Relaxed surfaces of AuSb16F47 (Cm)

Miller indices refer to the conventional cell with roughly a = 14.7 Å, b = 14.4 Å, c = 9.7 Å, beta = 90.0°. A slab's termination, or an adsorbate's site, needn't be the most stable one. Unless it was free, the lattice is the bulk crystal's, which may come from another functional.

A (100) slab (2 Au, 94 F and 32 Sb atoms), relaxed in r2SCAN+rVV10 with the first 59 atoms held:
128
Lattice="9.6177 0 0 0 14.2843 0 0 0 28.9761" pbc="T T F"
Sb 5.032 7.142 11.889
Sb 5.017 0 12.01
F 1.156 4.84 12.047
F 6.01 4.793 11.972
Sb 0.18 7.142 11.959
F 1.156 9.444 12.047
F 6.01 9.491 11.972
Sb 0.231 0 12.085
F 6.048 2.249 12.12
F 1.225 2.3 12.096
F 1.225 11.985 12.096
F 6.048 12.035 12.12
F 3.546 5.84 12.217
F 3.546 8.444 12.217
F 8.398 5.87 12.517
F 8.398 8.415 12.517
F 3.623 1.286 12.56
Sb 2.613 3.615 12.564
Sb 7.423 3.576 12.607
Sb 2.613 10.669 12.564
Sb 7.423 10.708 12.607
F 3.623 12.998 12.56
F 8.466 1.287 12.654
F 8.466 12.998 12.654
F 0.766 7.142 13.832
F 5.591 0 13.885
F 0.761 0 13.992
Au 5.332 7.142 14.413
F 1.092 3.576 14.563
F 5.86 3.655 14.568
F 5.86 10.629 14.568
F 1.092 10.709 14.563
Sb 2.682 0 15.581
Sb 7.498 0 15.634
F 3.782 2.317 15.591
F 8.614 2.253 15.648
F 3.782 11.967 15.591
F 8.614 12.032 15.648
F 8.632 4.84 15.65
F 3.822 4.923 15.721
Sb 2.618 7.142 15.713
F 3.822 9.361 15.721
F 8.632 9.445 15.65
Sb 7.699 7.142 15.849
F 6.189 1.312 16.318
F 6.189 12.973 16.318
F 1.418 1.296 16.366
Sb 0.31 3.53 16.363
Sb 5.09 3.545 16.371
Sb 5.09 10.739 16.371
Sb 0.31 10.755 16.363
F 1.418 12.988 16.366
F 1.346 5.838 16.454
F 1.346 8.447 16.454
F 6.373 5.851 16.601
F 6.373 8.433 16.601
F 3.568 0 17.305
F 8.259 0 17.438
F 3.475 7.142 17.455
F 0.817 3.506 7.037
F 5.692 3.472 7.048
F 0.817 10.779 7.037
F 5.692 10.812 7.048
Sb 2.61 7.142 8.085
F 3.628 4.878 8.152
Sb 7.453 7.142 8.191
F 3.628 9.406 8.152
Sb 2.595 0 8.284
F 3.65 2.198 8.271
F 8.446 2.215 8.328
F 8.433 4.892 8.283
F 8.433 9.393 8.283
F 3.65 12.086 8.271
F 8.446 12.069 8.328
Sb 7.417 0 8.363
F 1.233 5.886 8.695
F 6.038 5.886 8.701
F 1.233 8.398 8.695
F 6.038 8.399 8.701
Sb 0.191 3.567 8.83
Sb 4.976 3.58 8.804
Sb 0.191 10.717 8.83
Sb 4.976 10.704 8.804
F 1.233 1.262 8.92
F 1.233 13.022 8.92
F 6.057 1.264 8.998
F 6.057 13.02 8.998
F 3.341 7.142 9.843
F 8.065 7.142 10.016
F 3.326 0 10.061
F 8.165 0 10.142
F 3.096 3.526 10.681
F 3.096 10.758 10.681
F 8.005 3.506 10.753
F 8.005 10.778 10.753
F 8.439 7.142 17.664
F 3.192 3.624 18.172
F 8.098 3.735 18.212
F 8.098 10.55 18.212
F 3.192 10.66 18.172
Sb 0.316 0 19.423
F 6.133 2.373 19.386
F 6.133 11.911 19.386
Sb 5.197 0 19.48
Sb 5.077 7.142 19.54
F 1.327 2.289 19.589
F 1.327 11.995 19.589
F 1.251 4.772 19.742
F 6.069 4.84 19.719
Sb 0.302 7.142 19.693
F 6.069 9.444 19.719
F 1.251 9.512 19.742
F 3.739 1.331 19.828
F 8.515 1.337 19.824
F 8.515 12.947 19.824
F 3.739 12.954 19.828
F 3.636 5.816 19.909
F 3.636 8.468 19.909
Sb 2.757 3.553 20.048
Sb 7.538 3.578 20.046
Sb 2.757 10.731 20.048
Sb 7.538 10.707 20.046
F 8.485 5.815 20.091
F 8.485 8.469 20.091
F 0.754 0 21.277
F 5.481 7.142 21.396
F 0.741 7.142 21.546
Au 6.015 0 21.864

A (010) slab (2 Au, 94 F and 32 Sb atoms), relaxed in r2SCAN+rVV10 with the first 80 atoms held:
128
Lattice="9.6177 0 0 0.3126 14.8456 0 0 0 31.2686" pbc="T T F"
Sb 0.075 1.645 12.063
Sb 4.86 1.57 12.063
F 5.435 3.445 12.063
F 0.604 3.552 12.063
Sb 2.526 5.141 12.063
Sb 7.342 5.194 12.063
F 3.412 6.865 12.063
F 8.103 6.998 12.063
Sb 5.032 8.872 12.063
Sb 9.797 8.941 12.063
F 0.766 10.815 12.063
Au 5.332 11.396 12.063
Sb 2.618 12.695 12.063
Sb 7.699 12.832 12.063
F 3.475 14.437 12.063
F 8.425 14.672 12.063
F 3.467 2.12 13.349
F 8.398 9.5 13.336
F 8.31 2.214 13.35
F 1.262 5.926 13.359
F 6.032 5.878 13.375
F 3.546 9.2 13.365
F 1.346 13.436 13.368
F 6.373 13.584 13.354
F 5.892 1.68 14.312
F 8.457 5.208 14.316
F 3.822 12.704 14.282
F 1.068 1.655 14.363
F 3.626 5.151 14.381
F 1.156 9.03 14.365
F 6.01 8.954 14.412
F 8.632 12.633 14.366
F 2.932 0.213 15.597
F 7.825 0.279 15.577
Sb 7.266 2.167 15.64
F 0.936 4.123 15.639
Sb 0.154 5.923 15.593
Sb 4.934 5.931 15.608
Sb 2.613 9.547 15.59
Sb 7.423 9.59 15.629
F 1.092 11.545 15.63
F 5.86 11.55 15.55
Sb 2.457 2.124 15.679
F 5.704 4.128 15.718
F 3.088 7.635 15.672
F 7.982 7.701 15.692
Sb 0.31 13.345 15.676
Sb 5.09 13.353 15.66
F 5.854 1.532 16.856
F 0.999 1.607 16.903
F 8.475 5.21 16.903
F 1.225 9.078 16.906
F 3.782 12.573 16.888
F 3.666 5.281 16.986
F 6.048 9.102 16.956
F 8.614 12.631 16.953
F 3.39 1.777 17.904
F 8.241 2.077 17.933
F 1.19 6.014 17.901
F 6.217 6.161 17.914
F 3.623 9.543 17.919
F 8.466 9.637 17.919
F 1.418 13.349 17.909
F 6.189 13.301 17.894
Sb 4.876 1.449 19.205
Sb 9.641 1.519 19.205
F 0.61 3.392 19.205
Au 5.176 3.973 19.205
Sb 2.461 5.273 19.205
Sb 7.543 5.409 19.205
F 3.319 7.015 19.205
F 8.268 7.249 19.205
Sb 5.017 8.993 19.205
Sb 0.231 9.067 19.205
F 5.591 10.868 19.205
F 0.761 10.975 19.205
Sb 2.682 12.563 19.205
Sb 7.498 12.617 19.205
F 3.568 14.288 19.205
F 8.259 14.42 19.205
F 3.743 4.935 7.029
F 1.203 8.846 7.008
F 5.938 1.358 7.062
F 8.703 12.386 7.065
Sb 7.197 1.998 8.316
Sb 2.479 9.297 8.328
Sb 9.864 13.164 8.334
F 5.876 4.011 8.422
Sb 4.818 5.706 8.376
F 3.068 7.401 8.359
F 7.942 0.149 8.482
F 1.236 11.449 8.5
F 1.22 8.92 9.718
F 6.008 1.596 9.763
F 3.703 4.997 9.758
F 8.726 12.579 9.772
F 8.496 2.21 10.63
F 3.759 9.145 10.576
F 1.505 13.454 10.647
F 6.181 5.88 10.656
F 3.494 2.065 10.801
F 1.288 5.858 10.784
F 8.439 9.472 10.811
F 6.386 13.518 10.802
F 8.283 2.049 20.458
F 6.23 6.095 20.467
F 3.651 9.488 20.467
F 1.444 13.28 20.484
F 1.349 6.031 20.622
F 8.652 9.633 20.639
F 6.338 13.303 20.612
F 3.603 1.722 20.692
F 8.57 5.156 21.497
F 6.164 9.018 21.505
F 3.859 12.42 21.511
F 1.064 1.497 21.551
F 1.079 4.026 22.769
F 8.099 7.572 22.786
F 6.032 11.434 22.846
Sb 2.322 1.874 22.941
Sb 9.707 5.741 22.934
Sb 4.974 13.129 22.892
F 3.225 14.824 22.91
Sb 7.353 9.421 22.952
F 8.547 4.963 24.203
F 6.095 8.781 24.207
F 3.899 12.357 24.239
F 1.047 1.423 24.261

A (310) slab (3 Au, 141 F and 48 Sb atoms), relaxed in r2SCAN+rVV10 with the first 114 atoms held:
192
Lattice="9.6177 0 0 0.1563 22.6758 0 0 0 31.4621" pbc="T T F"
F 1.418 16.642 11.806
F 6.189 16.612 11.766
F 3.244 21.836 11.816
Sb 5.017 2.944 11.942
Au 5.332 10.479 11.875
F 8.138 21.877 11.872
Sb 0.231 2.968 12.012
F 3.623 4.339 12.04
F 8.466 4.37 12.129
F 8.632 13.06 12.29
F 3.568 18.174 12.269
F 3.822 13.004 12.384
F 8.259 18.218 12.394
Sb 0.31 14.531 12.534
Sb 5.09 14.519 12.547
F 1.225 0.799 12.775
F 6.048 0.854 12.782
F 3.623 1.908 12.882
F 8.466 1.939 12.971
Sb 2.618 10.904 13.102
F 1.092 7.158 13.183
F 5.86 7.235 13.162
Sb 7.699 10.949 13.231
F 1.346 12.38 13.375
F 6.373 12.415 13.519
F 6.166 21.078 13.474
F 1.312 21.058 13.561
Sb 2.769 22.385 13.649
F 5.591 3.557 13.713
Sb 7.579 22.436 13.677
F 0.761 3.592 13.814
F 8.632 8.708 13.797
F 3.822 8.811 13.837
F 3.702 20.169 14.049
F 1.346 9.914 14.23
F 3.244 15.017 14.178
F 8.138 15.02 14.247
Sb 5.189 18.831 14.166
Sb 0.336 18.854 14.231
F 8.554 20.239 14.342
F 6.373 9.975 14.364
F 3.782 6.305 14.567
F 8.614 6.263 14.642
F 3.475 11.475 14.748
Sb 0.31 7.704 14.899
Sb 5.09 7.721 14.902
F 3.702 17.709 14.902
F 8.425 11.552 14.97
F 6.166 16.639 15.012
F 1.312 16.708 15.068
F 8.554 17.834 15.175
Sb 2.682 4.113 15.316
Sb 7.498 4.13 15.366
F 1.092 0.401 15.524
F 5.86 0.327 15.555
F 1.418 5.594 15.633
F 6.189 5.594 15.583
F 1.381 14.323 15.946
F 6.205 14.283 15.985
Sb 2.769 15.72 15.958
Sb 7.579 15.697 16.011
F 0.922 19.467 16.001
F 3.782 1.926 16.084
F 8.614 2.006 16.117
F 6.189 3.115 16.442
F 1.418 3.145 16.482
F 3.244 8.339 16.492
F 8.138 8.379 16.548
Sb 5.173 12.122 16.618
Au 5.488 19.658 16.55
Sb 0.388 12.147 16.688
F 3.779 13.518 16.716
F 8.623 13.549 16.805
F 3.568 4.677 16.945
F 8.788 22.238 16.966
F 8.259 4.72 17.07
F 3.978 22.182 17.06
Sb 0.31 1.033 17.21
Sb 5.09 1.021 17.223
F 1.381 9.977 17.451
F 6.205 10.033 17.457
F 3.779 11.087 17.558
F 8.623 11.117 17.647
F 6.016 16.413 17.838
Sb 2.774 20.083 17.778
F 1.249 16.336 17.859
Sb 7.856 20.128 17.907
F 1.502 21.558 18.051
F 1.312 7.561 18.237
F 6.166 7.581 18.15
F 6.53 21.594 18.195
Sb 2.769 8.887 18.325
Sb 7.579 8.938 18.353
F 5.748 12.736 18.389
F 0.917 12.771 18.49
F 8.788 17.887 18.473
F 3.978 17.989 18.513
F 3.702 6.671 18.725
Sb 5.189 5.334 18.841
F 3.244 1.52 18.854
F 8.138 1.522 18.923
Sb 0.336 5.357 18.907
F 1.502 19.093 18.906
F 8.554 6.742 19.018
F 6.53 19.154 19.04
F 3.939 15.484 19.242
F 8.77 15.442 19.318
F 3.631 20.653 19.424
F 3.702 4.211 19.578
Sb 0.466 16.882 19.575
Sb 5.246 16.899 19.578
F 8.581 20.73 19.646
F 6.166 3.141 19.688
F 1.312 3.211 19.744
F 2.885 12.655 7.074
F 1.39 14.497 8.281
F 5.877 20.534 8.534
Sb 2.669 13.209 8.874
F 4.036 11.026 9.003
F 1.322 11.794 9.153
F 4.005 22.381 9.151
F 3.004 5.701 9.483
Sb 5.236 9.537 9.517
F 7.943 5.767 9.583
Sb 0.091 9.762 9.577
F 8.326 11.081 9.686
F 3.556 8.594 9.885
F 3.742 19.719 9.993
Sb 5.084 21.169 10.149
F 5.895 7.383 10.39
F 1.111 7.508 10.35
F 8.274 8.632 10.366
Sb 2.632 17.709 10.656
Sb 7.567 17.516 10.755
F 6.295 18.991 10.831
F 1.152 13.916 10.913
F 5.889 13.867 10.935
F 1.249 19.008 10.893
Sb 2.593 6.502 11.152
Sb 7.426 6.465 11.273
F 6.07 4.986 11.386
F 1.227 5.067 11.399
F 0.682 10.185 11.373
F 3.804 15.472 11.414
F 8.6 15.582 11.456
F 8.563 4.295 19.832
Sb 2.956 13.389 19.962
Sb 7.707 13.442 20.083
F 6.314 14.89 20.16
F 1.134 9.605 20.299
F 1.595 14.797 20.308
F 6.109 9.548 20.422
F 1.257 0.868 20.549
F 4.103 11.234 20.492
Sb 2.744 2.186 20.62
F 6.143 0.852 20.7
Sb 7.574 2.17 20.664
F 0.918 5.987 20.651
F 8.995 11.524 20.931
F 3.595 0.072 21.229
F 1.798 12.265 21.178
F 6.438 12.323 21.171
F 8.271 17.735 21.18
Au 5.607 5.79 21.334
Sb 0.665 21.453 21.436
Sb 5.141 21.325 21.452
F 8.733 22.646 21.455
F 3.832 13.911 21.574
F 8.384 14.139 21.721
F 3.769 9.084 21.786
Sb 5.238 10.448 21.889
Sb 0.657 10.468 21.951
F 8.637 9.362 22.071
Sb 2.885 6.856 22.156
F 3.713 20.252 22.172
F 9.173 20.058 22.416
F 1.049 2.82 22.516
F 6.495 19.434 22.505
Sb 7.759 7.213 22.648
F 1.343 8.004 22.625
F 9.009 5.024 22.887
F 6.306 8.571 22.923
F 6.472 16.834 22.877
Sb 7.834 18.169 23.019
F 2.084 5.27 23.093
F 1.151 22.187 23.118
F 5.513 22.073 23.16
F 6.494 5.998 23.555
F 3.652 7.256 23.84
F 8.465 2.69 23.975
Sb 0.384 3.825 24.016
F 8.491 7.607 24.357

A (110) slab (2 Au, 94 F and 32 Sb atoms), relaxed in r2SCAN+rVV10 with the first 75 atoms held:
128
Lattice="9.6177 0 0 0.1563 10.3009 0 0 0 34.6747" pbc="T T F"
F 1.381 8.533 11.689
F 6.205 8.515 11.742
F 3.475 5.451 11.916
F 8.425 5.621 12.078
F 1.346 3.826 12.162
F 8.632 2.555 12.324
F 3.822 2.664 12.313
F 6.373 3.941 12.254
F 5.86 0.953 12.427
F 1.092 0.895 12.481
F 3.779 8.165 12.742
F 8.623 8.233 12.806
Sb 0.388 6.931 13.339
Sb 5.173 6.877 13.287
Sb 0.31 2.16 13.762
Sb 5.09 2.176 13.756
F 3.782 0.763 14.1
F 8.614 0.76 14.186
F 3.779 6.381 14.595
F 5.748 8.228 14.587
F 8.623 6.449 14.661
F 0.917 8.305 14.661
F 3.244 3.449 14.892
F 8.138 3.51 14.924
F 1.381 5.344 15.004
F 6.205 5.396 14.984
F 6.189 0.59 15.329
F 1.418 0.614 15.373
Sb 2.838 9.45 15.763
Sb 7.654 9.488 15.8
Sb 2.769 4.769 16.277
Sb 7.579 4.828 16.278
F 6.166 3.526 16.714
F 1.312 3.548 16.801
F 3.568 0.392 16.959
F 8.259 0.487 17.05
F 1.575 9.117 17.241
F 6.345 9.072 17.22
F 3.939 7.85 17.44
F 8.77 7.937 17.433
F 3.702 2.977 17.64
F 1.249 6.237 17.634
F 6.016 6.186 17.694
F 8.554 3.172 17.868
Sb 5.189 1.838 18.35
Sb 0.336 1.888 18.398
Sb 0.466 7.566 18.849
Sb 5.246 7.561 18.865
F 8.788 6.145 19.299
F 3.978 6.138 19.408
F 3.702 1.172 19.516
F 8.554 1.408 19.702
F 0.922 3.238 19.697
F 6.166 0.268 20.1
F 1.312 0.356 20.119
Au 5.488 3.657 20.1
F 3.4 8.746 20.093
F 8.294 8.779 20.153
F 1.502 6.031 20.575
F 6.53 6.128 20.687
Sb 2.774 4.593 21.001
Sb 7.856 4.691 21.096
Sb 2.925 10.18 21.359
Sb 7.735 10.184 21.418
F 1.537 8.93 21.983
F 6.361 8.912 22.036
F 3.631 5.848 22.209
F 8.581 6.017 22.372
F 1.502 4.222 22.455
F 6.53 4.338 22.547
F 8.788 2.952 22.617
F 3.978 3.061 22.606
F 6.016 1.35 22.72
F 1.249 1.291 22.774
F 3.935 8.562 23.035
F 8.795 7.503 7.129
F 4.164 7.692 7.143
F 2.819 1.968 7.532
F 1.042 5.502 7.518
F 8.712 3.008 7.604
F 6.022 5.726 7.675
Sb 4.591 1.28 8.123
Sb 0.249 1.6 8.193
Au 5.549 3.581 8.208
Sb 0.406 6.996 8.506
Sb 5.222 7.243 8.664
F 8.592 5.859 9.243
F 3.842 5.981 9.194
F 8.418 1.054 9.384
F 0.831 2.803 9.593
F 1.33 0.06 9.824
F 3.458 8.594 9.825
F 6.217 10.275 9.815
F 3.728 1.295 9.895
F 8.205 8.461 9.879
F 1.348 5.601 10.338
F 6.256 5.735 10.462
Sb 2.651 4.18 10.716
Sb 7.614 4.357 10.795
Sb 7.593 9.807 11.145
Sb 2.798 9.831 11.221
F 8.79 8.615 23.207
Sb 5.333 7.341 23.653
Sb 0.612 7.423 23.764
Sb 0.474 2.553 24.036
Sb 5.272 2.609 24.011
F 3.914 1.221 24.347
F 8.785 1.144 24.457
F 3.162 4.084 24.871
F 5.902 8.726 24.885
F 3.991 6.772 24.989
F 1.139 8.791 25.008
F 8.205 4.027 25.074
F 8.857 6.797 25.091
F 6.308 1.046 25.448
F 1.625 1.12 25.749
F 6.423 6.05 25.7
F 1.634 6.12 25.935
Sb 7.806 10.166 26.254
Sb 3.253 0.443 26.571
Sb 3.015 4.94 26.582
Sb 7.878 5.163 26.595
F 3.924 2.254 26.806
F 1.534 3.819 27.049
F 8.342 1.352 27.216
F 6.524 3.93 27.159
F 6.471 9.853 27.609
F 2.394 0.557 28.267
